Relaxed structures from a DFT study of gaseous CH2(SiCl3)2; name: bis(trichlorosilyl)methane

They can include metastable forms and fragments. An ion may have rearranged or come apart. Learned potentials proposed many of the starting structures.

The neutral form of the molecule with SMILES Cl[Si](Cl)(Cl)C[Si](Cl)(Cl)Cl (1 C, 6 Cl, 2 H and 2 Si atoms, singlet), relaxed in ωB97X-D3(BJ):
11
pbc="F F F"
Cl -1.593 1.758 1.147
Si -1.574 0.184 -0.13
Cl -2.762 0.635 -1.717
Cl -2.353 -1.439 0.803
C 0.132 -0.182 -0.734
Si 1.508 -0.094 0.494
Cl 3.106 -1.133 -0.212
Cl 2.079 1.832 0.77
Cl 0.971 -0.886 2.28
H 0.371 0.516 -1.542
H 0.115 -1.19 -1.16

The cation of the molecule with SMILES Cl[Si](Cl)(Cl)C[Si](Cl)(Cl)Cl (1 C, 6 Cl, 2 H and 2 Si atoms, charge +1, doublet), relaxed in ωB97X-D3(BJ):
11
pbc="F F F"
Cl -1.472 2.09 0.863
Si -1.437 0.484 -0.318
Cl -2.824 0.497 -1.744
Cl -2.025 -1.178 0.916
C 0.253 0.005 -0.859
Si 1.433 -0.306 0.523
Cl 2.79 -1.713 0.142
Cl 2.213 1.348 1.316
Cl 0.224 -1.135 2.114
H 0.668 0.806 -1.481
H 0.176 -0.898 -1.473

The anion of the molecule with SMILES Cl[Si](Cl)(Cl)C[Si](Cl)(Cl)Cl (1 C, 6 Cl, 2 H and 2 Si atoms, charge -1, doublet), relaxed in ωB97X-D3(BJ):
11
pbc="F F F"
Cl -1.573 1.559 1.448
Si -1.501 0.216 -0.084
Cl -2.502 1.109 -1.652
Cl -2.677 -1.372 0.466
C 0.178 -0.292 -0.583
Si 1.522 0.122 0.699
Cl 3.21 -0.897 -0.073
Cl 1.942 2.177 -0.139
Cl 0.797 -1.445 2.162
H 0.432 0.199 -1.524
H 0.172 -1.376 -0.72

The neutral form of the molecule with SMILES [CH2][Si](Cl)(Cl)Cl (1 C, 3 Cl, 2 H and 1 Si atoms, doublet), relaxed in ωB97X-D3(BJ):
7
pbc="F F F"
C -1.111 0.095 -0.392
Si 0.596 -0.043 0.218
Cl 0.6 -0.447 2.21
Cl 1.599 -1.543 -0.725
Cl 1.602 1.691 -0.117
H -1.917 -0.493 0.033
H -1.369 0.74 -1.225

The cation of the molecule with SMILES [CH2][Si](Cl)(Cl)Cl (1 C, 3 Cl, 2 H and 1 Si atoms, charge +1, singlet), relaxed in ωB97X-D3(BJ):
7
pbc="F F F"
C -0.854 -0.133 -0.493
Si 0.577 0.31 0.544
Cl 0.744 -0.421 2.358
Cl 0.558 -1.281 -0.985
Cl 1.746 1.801 0.029
H -1.658 -0.743 -0.093
H -1.113 0.467 -1.361

The anion of the molecule with SMILES [CH2][Si](Cl)(Cl)Cl (1 C, 3 Cl, 2 H and 1 Si atoms, charge -1, singlet), relaxed in ωB97X-D3(BJ):
7
pbc="F F F"
C -1.184 0.165 -0.323
Si 0.452 -0.027 0.156
Cl 0.691 -0.508 2.184
Cl 1.777 -1.498 -0.666
Cl 1.639 1.67 -0.18
H -1.949 -0.499 0.067
H -1.425 0.696 -1.239

The neutral form of the molecule with SMILES Cl[Si](Cl)C[Si](Cl)(Cl)Cl (1 C, 5 Cl, 2 H and 2 Si atoms, doublet), relaxed in ωB97X-D3(BJ):
10
pbc="F F F"
Cl -2.103 2.159 0.377
Si -1.623 0.262 0.981
Cl -0.533 0.366 2.71
C -0.639 -0.572 -0.375
Si 1.161 -0.165 -0.481
Cl 1.853 -0.668 -2.329
Cl 2.207 -1.231 0.892
Cl 1.506 1.81 -0.193
H -1.113 -0.304 -1.324
H -0.716 -1.658 -0.258

The cation of the molecule with SMILES Cl[Si](Cl)C[Si](Cl)(Cl)Cl (1 C, 5 Cl, 2 H and 2 Si atoms, charge +1, singlet), relaxed in ωB97X-D3(BJ):
10
pbc="F F F"
Cl -2.106 2.191 0.021
Si -0.9 0.8 0.752
Cl -1.021 0.525 2.712
C -0.594 -0.702 -0.279
Si 1.203 -0.439 -0.611
Cl 1.753 -0.083 -2.481
Cl 2.475 -1.533 0.445
Cl 1.162 1.545 0.389
H -1.177 -0.672 -1.203
H -0.795 -1.632 0.256

The anion of the molecule with SMILES Cl[Si](Cl)C[Si](Cl)(Cl)Cl (1 C, 5 Cl, 2 H and 2 Si atoms, charge -1, singlet), relaxed in ωB97X-D3(BJ):
10
pbc="F F F"
Cl 1.569 2.442 -1.788
Si 1.528 1.241 0.062
Cl 2.474 -0.58 -0.723
C -0.301 0.6 -0.245
Si -0.77 -0.888 0.675
Cl 0.273 -1.17 2.416
Cl -0.607 -2.623 -0.403
Cl -2.756 -0.832 1.277
H -0.433 0.396 -1.311
H -0.977 1.414 0.04

The neutral form of the molecule with SMILES Cl[Si](Cl)(Cl)[CH][Si](Cl)(Cl)Cl (1 C, 6 Cl, 1 H and 2 Si atoms, doublet), relaxed in ωB97X-D3(BJ):
10
pbc="F F F"
Cl -1.659 1.582 1.197
Si -1.594 0.156 -0.242
Cl -2.676 0.776 -1.842
Cl -2.417 -1.549 0.484
C 0.138 -0.149 -0.737
Si 1.562 -0.126 0.408
Cl 3.064 -1.272 -0.33
Cl 2.234 1.775 0.629
Cl 1.011 -0.845 2.22
H 0.338 -0.349 -1.787

The cation of the molecule with SMILES Cl[Si](Cl)(Cl)[CH][Si](Cl)(Cl)Cl (1 C, 6 Cl, 1 H and 2 Si atoms, charge +1, singlet), relaxed in ωB97X-D3(BJ):
10
pbc="F F F"
Cl -1.736 1.233 1.527
Si -1.586 0.249 -0.213
Cl -2.335 1.318 -1.728
Cl -2.324 -1.612 -0.113
C 0.245 -0.047 -0.592
Si 1.554 -0.467 0.594
Cl 3.185 -1.363 -0.045
Cl 1.301 1.51 -0.351
Cl 1.265 -0.439 2.534
H 0.431 -0.382 -1.612

The anion of the molecule with SMILES Cl[Si](Cl)(Cl)[CH][Si](Cl)(Cl)Cl (1 C, 6 Cl, 1 H and 2 Si atoms, charge -1, singlet), relaxed in ωB97X-D3(BJ):
10
pbc="F F F"
Cl -2.334 0.84 1.401
Si -1.48 -0.404 -0.033
Cl -2.961 -0.583 -1.483
Cl -1.532 -2.237 0.954
C 0.023 0.096 -0.748
Si 1.5 0.399 0.109
Cl 3.163 -0.704 -0.504
Cl 2.272 2.336 -0.003
Cl 1.336 0.027 2.133
H 0.014 0.229 -1.826
